Relaxed surfaces of Ag6GeSO8 (I41/amd)

Miller indices refer to the conventional cell with roughly a = 7.1 Å, c = 18.1 Å. A slab's termination, or an adsorbate's site, needn't be the most stable one. Unless it was free, the lattice is the bulk crystal's, which may come from another functional.

A (101) slab with O added as an adsorbate (24 Ag, 4 Ge, 33 O and 4 S atoms), relaxed in RPBE with the first 47 atoms held:
65
Lattice="7.2634 0 0 -3.6317 10.0975 0 0 0 27.9547" pbc="T T F"
O 5.542 1.933 5.696
O 3.879 0.2 6.182
O 2.653 9.735 6.22
S 5.271 0.673 6.532
Ag -0.38 3.24 6.671
Ag 1.937 1.222 7.064
O 1.787 6.856 7.512
Ag -0.014 8.036 7.899
Ag 3.576 8.066 7.9
O 5.321 1.051 8.009
O 3.309 4.397 8.23
O 0.307 4.464 8.259
O -1.844 9.228 8.392
Ge 1.853 5.38 8.525
Ag -1.927 5.486 8.716
Ag 0.357 2.489 9.427
Ag 3.308 2.53 9.369
Ag 1.785 9.56 9.972
Ge -1.831 9.704 10.144
O 1.791 5.827 10.289
O 0.323 0.56 10.536
O 3.258 0.608 10.499
O 5.481 3.45 10.493
Ag -0.029 6.99 10.719
Ag 3.612 7.017 10.737
O -1.817 8.221 11.168
Ag 1.839 3.841 11.799
S 5.474 3.914 11.931
O -0.561 4.746 12.193
O 4.24 4.745 12.18
O 1.794 9.644 12.611
Ag 0.325 1.102 12.748
Ag 3.306 1.158 12.707
O 5.469 2.714 12.844
O 0.561 7.612 13.262
O 3.024 7.613 13.275
S 1.79 8.444 13.524
Ag -1.839 8.517 13.656
O 1.817 4.137 14.286
Ag 3.651 5.341 14.717
Ag 0.029 5.368 14.736
O 3.308 1.701 14.919
O 0.373 1.653 14.956
O 1.783 8.908 14.962
O -1.791 6.531 15.166
Ge 1.831 2.654 15.31
Ag 5.478 2.798 15.482
Ag -0.385 9.957 16.141
Ag -3.221 9.926 16.158
Ag 1.818 7.251 16.565
Ge -1.802 7.057 16.91
O 1.833 3.157 17.047
O 3.979 8.036 17.146
O -0.338 8.06 17.153
O 5.459 0.689 17.376
Ag 0.04 4.443 17.61
Ag 3.618 4.451 17.605
O -1.802 5.576 17.945
O 1.818 5.906 18.182
Ag 1.84 1.454 18.838
S 5.466 1.066 18.851
O -0.56 1.887 19.136
O 4.234 1.891 19.146
Ag 1.819 7.763 19.331
O 1.837 9.937 19.727

A (101) slab with O added as an adsorbate (24 Ag, 4 Ge, 33 O and 4 S atoms), relaxed in RPBE with the first 47 atoms held:
65
Lattice="7.2634 0 0 -3.6317 10.0975 0 0 0 27.9547" pbc="T T F"
O 5.542 1.933 5.696
O 3.879 0.2 6.182
O 2.653 9.735 6.22
S 5.271 0.673 6.532
Ag -0.38 3.24 6.671
Ag 1.937 1.222 7.064
O 1.787 6.856 7.512
Ag -0.014 8.036 7.899
Ag 3.576 8.066 7.9
O 5.321 1.051 8.009
O 3.309 4.397 8.23
O 0.307 4.464 8.259
O -1.844 9.228 8.392
Ge 1.853 5.38 8.525
Ag -1.927 5.486 8.716
Ag 0.357 2.489 9.427
Ag 3.308 2.53 9.369
Ag 1.785 9.56 9.972
Ge -1.831 9.704 10.144
O 1.791 5.827 10.289
O 0.323 0.56 10.536
O 3.258 0.608 10.499
O 5.481 3.45 10.493
Ag -0.029 6.99 10.719
Ag 3.612 7.017 10.737
O -1.817 8.221 11.168
Ag 1.839 3.841 11.799
S 5.474 3.914 11.931
O -0.561 4.746 12.193
O 4.24 4.745 12.18
O 1.794 9.644 12.611
Ag 0.325 1.102 12.748
Ag 3.306 1.158 12.707
O 5.469 2.714 12.844
O 0.561 7.612 13.262
O 3.024 7.613 13.275
S 1.79 8.444 13.524
Ag -1.839 8.517 13.656
O 1.817 4.137 14.286
Ag 3.651 5.341 14.717
Ag 0.029 5.368 14.736
O 3.308 1.701 14.919
O 0.373 1.653 14.956
O 1.783 8.908 14.962
O -1.791 6.531 15.166
Ge 1.831 2.654 15.31
Ag 5.478 2.798 15.482
Ag -3.242 9.825 15.977
Ag -0.231 9.828 16.093
Ag 1.913 6.618 16.761
Ge -1.547 6.875 16.93
O 1.776 3.094 17.072
O -0.022 7.738 17.18
O 5.3 1.18 17.342
O -2.889 8.107 17.378
Ag -0.048 4.206 17.565
Ag 3.597 4.3 17.581
O -1.81 5.433 17.942
Ag 1.188 1.067 18.6
S 5.199 1.491 18.833
O -2.573 8.644 18.758
O 4.074 2.428 19.104
Ag -0.506 9.267 19.144
O 6.505 2.104 19.289
O 4.993 0.185 19.58

A (101) slab (24 Ag, 4 Ge, 32 O and 4 S atoms), relaxed in RPBE with the first 47 atoms held:
64
Lattice="7.2634 0 0 -3.6317 10.0975 0 0 0 27.9547" pbc="T T F"
O 5.542 1.933 5.696
O 3.879 0.2 6.182
O 2.653 9.735 6.22
S 5.271 0.673 6.532
Ag -0.38 3.24 6.671
Ag 1.937 1.222 7.064
O 1.787 6.856 7.512
Ag -0.014 8.036 7.899
Ag 3.576 8.066 7.9
O 5.321 1.051 8.009
O 3.309 4.397 8.23
O 0.307 4.464 8.259
O -1.844 9.228 8.392
Ge 1.853 5.38 8.525
Ag -1.927 5.486 8.716
Ag 0.357 2.489 9.427
Ag 3.308 2.53 9.369
Ag 1.785 9.56 9.972
Ge -1.831 9.704 10.144
O 1.791 5.827 10.289
O 0.323 0.56 10.536
O 3.258 0.608 10.499
O 5.481 3.45 10.493
Ag -0.029 6.99 10.719
Ag 3.612 7.017 10.737
O -1.817 8.221 11.168
Ag 1.839 3.841 11.799
S 5.474 3.914 11.931
O -0.561 4.746 12.193
O 4.24 4.745 12.18
O 1.794 9.644 12.611
Ag 0.325 1.102 12.748
Ag 3.306 1.158 12.707
O 5.469 2.714 12.844
O 0.561 7.612 13.262
O 3.024 7.613 13.275
S 1.79 8.444 13.524
Ag -1.839 8.517 13.656
O 1.817 4.137 14.286
Ag 3.651 5.341 14.717
Ag 0.029 5.368 14.736
O 3.308 1.701 14.919
O 0.373 1.653 14.956
O 1.783 8.908 14.962
O -1.791 6.531 15.166
Ge 1.831 2.654 15.31
Ag 5.478 2.798 15.482
Ag -0.339 9.809 15.945
Ag -3.25 9.824 16.053
Ag 1.961 6.916 16.739
Ge -1.835 6.981 16.928
O 1.823 3.169 17.061
O -0.269 7.856 17.174
O 3.991 7.984 17.226
Ag -0.023 4.337 17.504
Ag 3.66 4.333 17.515
O 5.523 1.344 17.597
O -1.817 5.496 17.946
Ag 0.549 8.965 18.796
S 5.456 1.611 19.08
Ag 1.803 1.969 19.285
O 4.219 2.426 19.405
O -0.576 2.353 19.54
O 5.397 0.288 19.837

A (101) slab with H added as an adsorbate (24 Ag, 4 Ge, 1 H, 32 O and 4 S atoms), relaxed in RPBE with the first 47 atoms held:
65
Lattice="7.2634 0 0 -3.6317 10.0975 0 0 0 27.9547" pbc="T T F"
O 5.542 1.933 5.696
O 3.879 0.2 6.182
O 2.653 9.735 6.22
S 5.271 0.673 6.532
Ag -0.38 3.24 6.671
Ag 1.937 1.222 7.064
O 1.787 6.856 7.512
Ag -0.014 8.036 7.899
Ag 3.576 8.066 7.9
O 5.321 1.051 8.009
O 3.309 4.397 8.23
O 0.307 4.464 8.259
O -1.844 9.228 8.392
Ge 1.853 5.38 8.525
Ag -1.927 5.486 8.716
Ag 0.357 2.489 9.427
Ag 3.308 2.53 9.369
Ag 1.785 9.56 9.972
Ge -1.831 9.704 10.144
O 1.791 5.827 10.289
O 0.323 0.56 10.536
O 3.258 0.608 10.499
O 5.481 3.45 10.493
Ag -0.029 6.99 10.719
Ag 3.612 7.017 10.737
O -1.817 8.221 11.168
Ag 1.839 3.841 11.799
S 5.474 3.914 11.931
O -0.561 4.746 12.193
O 4.24 4.745 12.18
O 1.794 9.644 12.611
Ag 0.325 1.102 12.748
Ag 3.306 1.158 12.707
O 5.469 2.714 12.844
O 0.561 7.612 13.262
O 3.024 7.613 13.275
S 1.79 8.444 13.524
Ag -1.839 8.517 13.656
O 1.817 4.137 14.286
Ag 3.651 5.341 14.717
Ag 0.029 5.368 14.736
O 3.308 1.701 14.919
O 0.373 1.653 14.956
O 1.783 8.908 14.962
O -1.791 6.531 15.166
Ge 1.831 2.654 15.31
Ag 5.478 2.798 15.482
Ag -0.357 9.854 16.035
Ag -3.37 9.835 16.094
Ag 1.79 6.531 16.706
Ge -1.686 6.827 16.934
O 1.88 3.076 17.08
O -0.245 7.847 17.242
O 4.013 7.809 17.346
O 5.69 1.083 17.485
Ag 0.059 4.22 17.629
Ag 3.713 4.218 17.584
O -1.751 5.418 18.004
Ag 1.804 1.002 18.322
H 3.999 7.998 18.303
Ag 0.377 9.107 18.858
S 5.734 1.479 18.956
O 4.696 2.497 19.25
O -0.148 1.983 19.305
O 5.491 0.22 19.805

A (101) slab with H added as an adsorbate (24 Ag, 4 Ge, 1 H, 32 O and 4 S atoms), relaxed in RPBE with the first 47 atoms held:
65
Lattice="7.2634 0 0 -3.6317 10.0975 0 0 0 27.9547" pbc="T T F"
O 5.542 1.933 5.696
O 3.879 0.2 6.182
O 2.653 9.735 6.22
S 5.271 0.673 6.532
Ag -0.38 3.24 6.671
Ag 1.937 1.222 7.064
O 1.787 6.856 7.512
Ag -0.014 8.036 7.899
Ag 3.576 8.066 7.9
O 5.321 1.051 8.009
O 3.309 4.397 8.23
O 0.307 4.464 8.259
O -1.844 9.228 8.392
Ge 1.853 5.38 8.525
Ag -1.927 5.486 8.716
Ag 0.357 2.489 9.427
Ag 3.308 2.53 9.369
Ag 1.785 9.56 9.972
Ge -1.831 9.704 10.144
O 1.791 5.827 10.289
O 0.323 0.56 10.536
O 3.258 0.608 10.499
O 5.481 3.45 10.493
Ag -0.029 6.99 10.719
Ag 3.612 7.017 10.737
O -1.817 8.221 11.168
Ag 1.839 3.841 11.799
S 5.474 3.914 11.931
O -0.561 4.746 12.193
O 4.24 4.745 12.18
O 1.794 9.644 12.611
Ag 0.325 1.102 12.748
Ag 3.306 1.158 12.707
O 5.469 2.714 12.844
O 0.561 7.612 13.262
O 3.024 7.613 13.275
S 1.79 8.444 13.524
Ag -1.839 8.517 13.656
O 1.817 4.137 14.286
Ag 3.651 5.341 14.717
Ag 0.029 5.368 14.736
O 3.308 1.701 14.919
O 0.373 1.653 14.956
O 1.783 8.908 14.962
O -1.791 6.531 15.166
Ge 1.831 2.654 15.31
Ag 5.478 2.798 15.482
Ag -3.319 9.782 15.924
Ag -0.383 9.826 15.944
Ag 1.913 6.763 16.737
Ge -1.818 7.006 16.921
O 1.817 3.089 17.146
O -0.283 7.946 17.233
O 3.977 7.983 17.266
O 5.734 1.261 17.447
H 1.433 2.378 17.738
Ag 3.722 4.341 17.709
Ag 0.077 4.594 17.655
O -1.808 5.613 18.031
Ag -2.389 9.574 18.727
Ag 0.586 9.198 18.754
S 6.116 1.568 18.878
O 0.394 1.557 19.004
O 5.621 2.888 19.308
O 5.591 0.44 19.765

A (101) slab with C added as an adsorbate (24 Ag, 1 C, 4 Ge, 32 O and 4 S atoms, net moment 1.9 μB), relaxed in RPBE with the first 47 atoms held:
65
Lattice="7.2634 0 0 -3.6317 10.0975 0 0 0 27.9547" pbc="T T F"
O 5.542 1.933 5.696
O 3.879 0.2 6.182
O 2.653 9.735 6.22
S 5.271 0.673 6.532
Ag -0.38 3.24 6.671
Ag 1.937 1.222 7.064
O 1.787 6.856 7.512
Ag -0.014 8.036 7.899
Ag 3.576 8.066 7.9
O 5.321 1.051 8.009
O 3.309 4.397 8.23
O 0.307 4.464 8.259
O -1.844 9.228 8.392
Ge 1.853 5.38 8.525
Ag -1.927 5.486 8.716
Ag 0.357 2.489 9.427
Ag 3.308 2.53 9.369
Ag 1.785 9.56 9.972
Ge -1.831 9.704 10.144
O 1.791 5.827 10.289
O 0.323 0.56 10.536
O 3.258 0.608 10.499
O 5.481 3.45 10.493
Ag -0.029 6.99 10.719
Ag 3.612 7.017 10.737
O -1.817 8.221 11.168
Ag 1.839 3.841 11.799
S 5.474 3.914 11.931
O -0.561 4.746 12.193
O 4.24 4.745 12.18
O 1.794 9.644 12.611
Ag 0.325 1.102 12.748
Ag 3.306 1.158 12.707
O 5.469 2.714 12.844
O 0.561 7.612 13.262
O 3.024 7.613 13.275
S 1.79 8.444 13.524
Ag -1.839 8.517 13.656
O 1.817 4.137 14.286
Ag 3.651 5.341 14.717
Ag 0.029 5.368 14.736
O 3.308 1.701 14.919
O 0.373 1.653 14.956
O 1.783 8.908 14.962
O -1.791 6.531 15.166
Ge 1.831 2.654 15.31
Ag 5.478 2.798 15.482
Ag -3.283 9.879 16.027
Ag -0.405 9.91 16.046
Ag 1.86 7.139 16.541
Ge -1.915 7.02 16.921
O 1.879 2.963 17.093
O -0.389 7.975 17.236
O 3.923 8.075 17.159
O 5.511 1.347 17.476
C 1.896 5.534 17.755
Ag 3.492 4.295 17.888
Ag 0.072 4.588 18.046
O -1.962 5.58 17.98
Ag 1.585 1.002 18.35
Ag 0.309 9.227 18.831
S 5.578 1.731 18.938
O 4.583 2.802 19.249
O -0.296 2.214 19.285
O 5.277 0.505 19.793

A (101) slab with C added as an adsorbate (24 Ag, 1 C, 4 Ge, 32 O and 4 S atoms, net moment 0.3 μB), relaxed in RPBE with the first 47 atoms held:
65
Lattice="7.2634 0 0 -3.6317 10.0975 0 0 0 27.9547" pbc="T T F"
O 5.542 1.933 5.696
O 3.879 0.2 6.182
O 2.653 9.735 6.22
S 5.271 0.673 6.532
Ag -0.38 3.24 6.671
Ag 1.937 1.222 7.064
O 1.787 6.856 7.512
Ag -0.014 8.036 7.899
Ag 3.576 8.066 7.9
O 5.321 1.051 8.009
O 3.309 4.397 8.23
O 0.307 4.464 8.259
O -1.844 9.228 8.392
Ge 1.853 5.38 8.525
Ag -1.927 5.486 8.716
Ag 0.357 2.489 9.427
Ag 3.308 2.53 9.369
Ag 1.785 9.56 9.972
Ge -1.831 9.704 10.144
O 1.791 5.827 10.289
O 0.323 0.56 10.536
O 3.258 0.608 10.499
O 5.481 3.45 10.493
Ag -0.029 6.99 10.719
Ag 3.612 7.017 10.737
O -1.817 8.221 11.168
Ag 1.839 3.841 11.799
S 5.474 3.914 11.931
O -0.561 4.746 12.193
O 4.24 4.745 12.18
O 1.794 9.644 12.611
Ag 0.325 1.102 12.748
Ag 3.306 1.158 12.707
O 5.469 2.714 12.844
O 0.561 7.612 13.262
O 3.024 7.613 13.275
S 1.79 8.444 13.524
Ag -1.839 8.517 13.656
O 1.817 4.137 14.286
Ag 3.651 5.341 14.717
Ag 0.029 5.368 14.736
O 3.308 1.701 14.919
O 0.373 1.653 14.956
O 1.783 8.908 14.962
O -1.791 6.531 15.166
Ge 1.831 2.654 15.31
Ag 5.478 2.798 15.482
Ag -3.213 9.805 16.031
Ag -0.274 9.875 16.106
Ag 1.955 6.904 16.668
Ge -1.833 6.974 16.928
O 1.796 3.124 17.087
O -0.258 7.851 17.235
O 3.986 7.971 17.233
Ag -0.063 4.28 17.478
Ag 3.731 4.276 17.492
O -1.797 5.503 17.979
Ag 2.821 1.604 18.492
Ag 0.033 8.809 19.102
S 3.596 1.212 20.847
O 0.668 9.938 20.832
O 0.459 3.638 21.072
O 4.485 2.307 21.296
C 0.029 3.756 22.161
O -0.384 3.882 23.25

A (101) slab with CO added as an adsorbate (24 Ag, 1 C, 4 Ge, 33 O and 4 S atoms), relaxed in r2SCAN with the first 34 atoms held:
66
Lattice="6.981 0 0 -3.4905 9.793 0 0 0 27.478" pbc="T T F"
O 5.375 1.966 5.763
O 6.667 0.019 6.33
O 0.71 9.715 6.358
S 5.409 0.737 6.624
Ag 4.055 3.294 6.667
Ag 1.955 1.084 7.019
O 1.752 6.684 7.4
Ag 0.043 7.832 7.868
Ag 3.49 7.819 7.854
O 5.391 1.143 8.074
O 0.263 4.278 8.053
O 3.226 4.401 8.19
O -1.718 8.953 8.349
Ge 1.677 5.235 8.39
Ag -1.659 5.46 8.639
Ag 0.309 2.447 9.147
Ag 3.222 2.447 9.296
Ag 1.787 9.201 9.872
O 1.715 5.644 10.123
Ge -1.729 9.442 10.055
O 0.335 0.635 10.348
O 5.237 3.435 10.275
O 3.232 0.559 10.385
Ag -0.012 6.825 10.64
Ag 3.476 6.802 10.606
O -1.771 8.024 11.094
Ag 1.718 3.667 11.513
S 5.217 3.881 11.692
O 4.004 4.701 11.936
O -0.548 4.69 11.964
O 1.779 9.427 12.391
Ag 3.208 1.132 12.509
Ag 0.283 1.196 12.469
O 5.202 2.694 12.587
O 0.547 7.426 13.001
O 2.975 7.416 13.029
S 1.762 8.234 13.278
Ag -1.715 8.467 13.452
O 1.755 4.11 13.938
Ag -0.009 5.305 14.345
Ag 3.498 5.331 14.377
O 3.164 1.717 14.611
O 0.258 1.766 14.592
O 1.741 8.669 14.698
O -1.725 6.502 14.843
Ge 1.726 2.668 14.944
Ag 5.198 2.964 15.093
Ag -3.212 9.667 15.653
Ag -0.296 9.689 15.791
Ag 1.637 6.665 16.34
Ge -1.7 6.912 16.578
O 1.711 3.084 16.677
O 3.73 7.742 16.779
O 5.043 1.383 16.942
O -0.284 7.867 16.923
Ag -0.028 4.309 17.118
Ag 3.454 4.332 17.122
O -1.757 5.456 17.552
Ag 1.574 1.328 18.099
Ag 2.743 8.832 18.248
S 5.139 1.748 18.397
O -0.524 2.399 18.632
O 4.026 2.617 18.788
O 5.055 0.484 19.207
C -1.272 9.568 19.272
O -1.048 8.731 19.992

A (101) slab with CO added as an adsorbate (24 Ag, 1 C, 4 Ge, 33 O and 4 S atoms), relaxed in r2SCAN with the first 34 atoms held:
66
Lattice="6.981 0 0 -3.4905 9.793 0 0 0 27.478" pbc="T T F"
O 5.375 1.966 5.763
O 6.667 0.019 6.33
O 0.71 9.715 6.358
S 5.409 0.737 6.624
Ag 4.055 3.294 6.667
Ag 1.955 1.084 7.019
O 1.752 6.684 7.4
Ag 0.043 7.832 7.868
Ag 3.49 7.819 7.854
O 5.391 1.143 8.074
O 0.263 4.278 8.053
O 3.226 4.401 8.19
O -1.718 8.953 8.349
Ge 1.677 5.235 8.39
Ag -1.659 5.46 8.639
Ag 0.309 2.447 9.147
Ag 3.222 2.447 9.296
Ag 1.787 9.201 9.872
O 1.715 5.644 10.123
Ge -1.729 9.442 10.055
O 0.335 0.635 10.348
O 5.237 3.435 10.275
O 3.232 0.559 10.385
Ag -0.012 6.825 10.64
Ag 3.476 6.802 10.606
O -1.771 8.024 11.094
Ag 1.718 3.667 11.513
S 5.217 3.881 11.692
O 4.004 4.701 11.936
O -0.548 4.69 11.964
O 1.779 9.427 12.391
Ag 3.208 1.132 12.509
Ag 0.283 1.196 12.469
O 5.202 2.694 12.587
O 0.544 7.421 13.02
O 2.975 7.408 13.041
S 1.763 8.239 13.285
Ag -1.719 8.443 13.436
O 1.756 4.283 13.977
Ag -0.309 5.35 14.33
Ag 3.792 5.365 14.344
O 3.151 1.782 14.59
O 0.276 1.862 14.55
O 1.746 8.702 14.685
Ge 1.735 2.795 14.902
Ag 5.2 2.95 15.138
Ag -3.183 9.696 15.538
Ag -0.317 9.652 15.666
Ag 1.669 6.546 16.221
Ge -1.678 6.571 16.157
O 3.818 7.574 16.286
O -0.318 7.66 16.457
O 5.148 1.062 16.744
O 1.729 3.114 16.655
Ag -0.027 4.228 17.202
Ag 3.468 4.25 17.189
O -1.771 5.407 17.506
Ag 1.647 1.116 17.881
Ag 3.024 8.511 18.003
S 5.168 1.37 18.217
O -0.582 2.14 18.522
O 3.941 2.102 18.583
O 5.194 0.075 18.976
C -0.319 7.995 19.288
O -1.197 8.763 19.256
O 0.528 7.211 19.375

A (101) slab with N added as an adsorbate (24 Ag, 4 Ge, 1 N, 32 O and 4 S atoms), relaxed in RPBE with the first 47 atoms held:
65
Lattice="7.2627 0 0 -3.6313 10.0993 0 0 0 27.9539" pbc="T T F"
O 5.547 1.937 5.696
O 3.884 0.205 6.186
O 2.659 9.742 6.221
S 5.277 0.679 6.533
Ag -0.377 3.246 6.672
Ag 1.936 1.224 7.06
O 1.789 6.864 7.512
Ag -0.012 8.043 7.899
Ag 3.578 8.072 7.9
O 5.329 1.058 8.009
O 3.311 4.405 8.229
O 0.308 4.472 8.259
O -1.842 9.234 8.392
Ge 1.855 5.387 8.524
Ag -1.925 5.497 8.713
Ag 0.358 2.494 9.427
Ag 3.309 2.537 9.367
Ag 1.785 9.566 9.971
Ge -1.83 9.711 10.144
O 1.793 5.833 10.288
O 0.323 0.563 10.536
O 3.259 0.615 10.497
O 5.481 3.457 10.491
Ag -0.027 6.996 10.718
Ag 3.614 7.023 10.737
O -1.814 8.228 11.168
Ag 1.84 3.846 11.797
S 5.474 3.919 11.93
O 4.24 4.749 12.18
O -0.56 4.751 12.193
O 1.792 9.647 12.612
Ag 0.325 1.102 12.749
Ag 3.306 1.163 12.705
O 5.47 2.718 12.841
O 0.56 7.614 13.261
O 3.023 7.616 13.274
S 1.788 8.445 13.524
Ag -1.84 8.519 13.657
O 1.814 4.137 14.286
Ag 3.649 5.341 14.717
Ag 0.027 5.369 14.735
O 3.308 1.702 14.918
O 0.373 1.65 14.957
O 1.781 8.907 14.963
O -1.793 6.532 15.166
Ge 1.83 2.653 15.31
Ag 5.478 2.798 15.483
Ag -3.236 9.861 16.049
Ag -0.235 9.871 16.097
Ag 1.965 6.505 16.693
Ge -2.035 6.893 16.922
O 1.818 3.032 17.094
O 3.901 8.025 17.174
O 5.342 1.14 17.291
Ag 3.608 4.19 17.562
Ag -0.016 4.368 17.609
O -0.492 7.928 17.61
O 5.269 5.48 17.968
N 0.534 7.251 18.14
Ag 1.865 0.982 18.445
S 5.396 1.401 18.793
O 5.752 2.813 19.07
Ag 1.862 8.59 19.125
O 6.486 0.482 19.384
O 4.07 1.023 19.407

A (101) slab with N added as an adsorbate (24 Ag, 4 Ge, 1 N, 32 O and 4 S atoms), relaxed in RPBE with the first 47 atoms held:
65
Lattice="7.2627 0 0 -3.6313 10.0993 0 0 0 27.9539" pbc="T T F"
O 5.547 1.937 5.696
O 3.884 0.205 6.186
O 2.659 9.742 6.221
S 5.277 0.679 6.533
Ag -0.377 3.246 6.672
Ag 1.936 1.224 7.06
O 1.789 6.864 7.512
Ag -0.012 8.043 7.899
Ag 3.578 8.072 7.9
O 5.329 1.058 8.009
O 3.311 4.405 8.229
O 0.308 4.472 8.259
O -1.842 9.234 8.392
Ge 1.855 5.387 8.524
Ag -1.925 5.497 8.713
Ag 0.358 2.494 9.427
Ag 3.309 2.537 9.367
Ag 1.785 9.566 9.971
Ge -1.83 9.711 10.144
O 1.793 5.833 10.288
O 0.323 0.563 10.536
O 3.259 0.615 10.497
O 5.481 3.457 10.491
Ag -0.027 6.996 10.718
Ag 3.614 7.023 10.737
O -1.814 8.228 11.168
Ag 1.84 3.846 11.797
S 5.474 3.919 11.93
O 4.24 4.749 12.18
O -0.56 4.751 12.193
O 1.792 9.647 12.612
Ag 0.325 1.102 12.749
Ag 3.306 1.163 12.705
O 5.47 2.718 12.841
O 0.56 7.614 13.261
O 3.023 7.616 13.274
S 1.788 8.445 13.524
Ag -1.84 8.519 13.657
O 1.814 4.137 14.286
Ag 3.649 5.341 14.717
Ag 0.027 5.369 14.735
O 3.308 1.702 14.918
O 0.373 1.65 14.957
O 1.781 8.907 14.963
O -1.793 6.532 15.166
Ge 1.83 2.653 15.31
Ag 5.478 2.798 15.483
Ag -3.3 9.79 15.882
Ag -0.35 9.826 15.859
Ag 1.814 6.668 16.948
Ge -1.808 7.075 16.903
O -0.306 8.027 17.209
O 3.929 7.997 17.207
O 1.831 2.612 17.263
O 5.465 1.431 17.611
N 1.828 3.604 18.138
Ag 0.065 4.689 18.064
Ag 3.586 4.694 18.068
O -1.805 5.742 18.066
Ag -0.175 9.541 18.769
Ag 3.816 9.514 18.781
S 5.466 1.768 19.087
O 5.47 3.249 19.298
O 4.223 1.195 19.75
O 6.705 1.186 19.751

A (101) slab with N added as an adsorbate (24 Ag, 4 Ge, 1 N, 32 O and 4 S atoms), relaxed in RPBE with the first 47 atoms held:
65
Lattice="7.2627 0 0 -3.6313 10.0993 0 0 0 27.9539" pbc="T T F"
O 5.547 1.937 5.696
O 3.884 0.205 6.186
O 2.659 9.742 6.221
S 5.277 0.679 6.533
Ag -0.377 3.246 6.672
Ag 1.936 1.224 7.06
O 1.789 6.864 7.512
Ag -0.012 8.043 7.899
Ag 3.578 8.072 7.9
O 5.329 1.058 8.009
O 3.311 4.405 8.229
O 0.308 4.472 8.259
O -1.842 9.234 8.392
Ge 1.855 5.387 8.524
Ag -1.925 5.497 8.713
Ag 0.358 2.494 9.427
Ag 3.309 2.537 9.367
Ag 1.785 9.566 9.971
Ge -1.83 9.711 10.144
O 1.793 5.833 10.288
O 0.323 0.563 10.536
O 3.259 0.615 10.497
O 5.481 3.457 10.491
Ag -0.027 6.996 10.718
Ag 3.614 7.023 10.737
O -1.814 8.228 11.168
Ag 1.84 3.846 11.797
S 5.474 3.919 11.93
O 4.24 4.749 12.18
O -0.56 4.751 12.193
O 1.792 9.647 12.612
Ag 0.325 1.102 12.749
Ag 3.306 1.163 12.705
O 5.47 2.718 12.841
O 0.56 7.614 13.261
O 3.023 7.616 13.274
S 1.788 8.445 13.524
Ag -1.84 8.519 13.657
O 1.814 4.137 14.286
Ag 3.649 5.341 14.717
Ag 0.027 5.369 14.735
O 3.308 1.702 14.918
O 0.373 1.65 14.957
O 1.781 8.907 14.963
O -1.793 6.532 15.166
Ge 1.83 2.653 15.31
Ag 5.478 2.798 15.483
Ag -0.297 9.799 15.988
Ag -3.29 9.872 16.052
Ag 1.699 6.283 16.836
Ge -1.699 6.863 16.946
O 1.844 3.042 17.098
O -0.15 7.697 17.268
N 4.146 8.195 17.341
O 5.636 1.099 17.521
Ag 3.656 4.202 17.574
Ag -0.081 4.114 17.659
O 3.121 7.793 17.947
O -1.876 5.426 17.962
Ag 1.755 0.896 18.329
Ag 0.274 9.134 18.783
S 5.783 1.409 19.002
O 5.713 2.879 19.233
O -0.206 0.819 19.533
O 4.606 0.771 19.768

A (101) slab with O added as an adsorbate (24 Ag, 4 Ge, 33 O and 4 S atoms), relaxed in RPBE with the first 47 atoms held:
65
Lattice="7.2627 0 0 -3.6313 10.0993 0 0 0 27.9539" pbc="T T F"
O 5.547 1.937 5.696
O 3.884 0.205 6.186
O 2.659 9.742 6.221
S 5.277 0.679 6.533
Ag -0.377 3.246 6.672
Ag 1.936 1.224 7.06
O 1.789 6.864 7.512
Ag -0.012 8.043 7.899
Ag 3.578 8.072 7.9
O 5.329 1.058 8.009
O 3.311 4.405 8.229
O 0.308 4.472 8.259
O -1.842 9.234 8.392
Ge 1.855 5.387 8.524
Ag -1.925 5.497 8.713
Ag 0.358 2.494 9.427
Ag 3.309 2.537 9.367
Ag 1.785 9.566 9.971
Ge -1.83 9.711 10.144
O 1.793 5.833 10.288
O 0.323 0.563 10.536
O 3.259 0.615 10.497
O 5.481 3.457 10.491
Ag -0.027 6.996 10.718
Ag 3.614 7.023 10.737
O -1.814 8.228 11.168
Ag 1.84 3.846 11.797
S 5.474 3.919 11.93
O 4.24 4.749 12.18
O -0.56 4.751 12.193
O 1.792 9.647 12.612
Ag 0.325 1.102 12.749
Ag 3.306 1.163 12.705
O 5.47 2.718 12.841
O 0.56 7.614 13.261
O 3.023 7.616 13.274
S 1.788 8.445 13.524
Ag -1.84 8.519 13.657
O 1.814 4.137 14.286
Ag 3.649 5.341 14.717
Ag 0.027 5.369 14.735
O 3.308 1.702 14.918
O 0.373 1.65 14.957
O 1.781 8.907 14.963
O -1.793 6.532 15.166
Ge 1.83 2.653 15.31
Ag 5.478 2.798 15.483
Ag -3.49 9.742 16.103
Ag -0.046 9.792 16.059
Ge -1.871 6.926 16.942
O 1.762 3.23 17.033
Ag 1.881 6.62 16.961
O 1.862 0.131 17.12
O 3.846 7.806 17.183
O -0.248 7.661 17.277
Ag -0.065 4.324 17.526
O 5.473 1.249 17.553
Ag 3.595 4.28 17.569
O -1.881 5.422 17.93
Ag 1.281 1.339 18.802
Ag 0.364 8.95 18.887
S 5.342 1.607 19.031
O 4.16 2.479 19.257
O -0.655 2.312 19.487
O 5.219 0.326 19.845
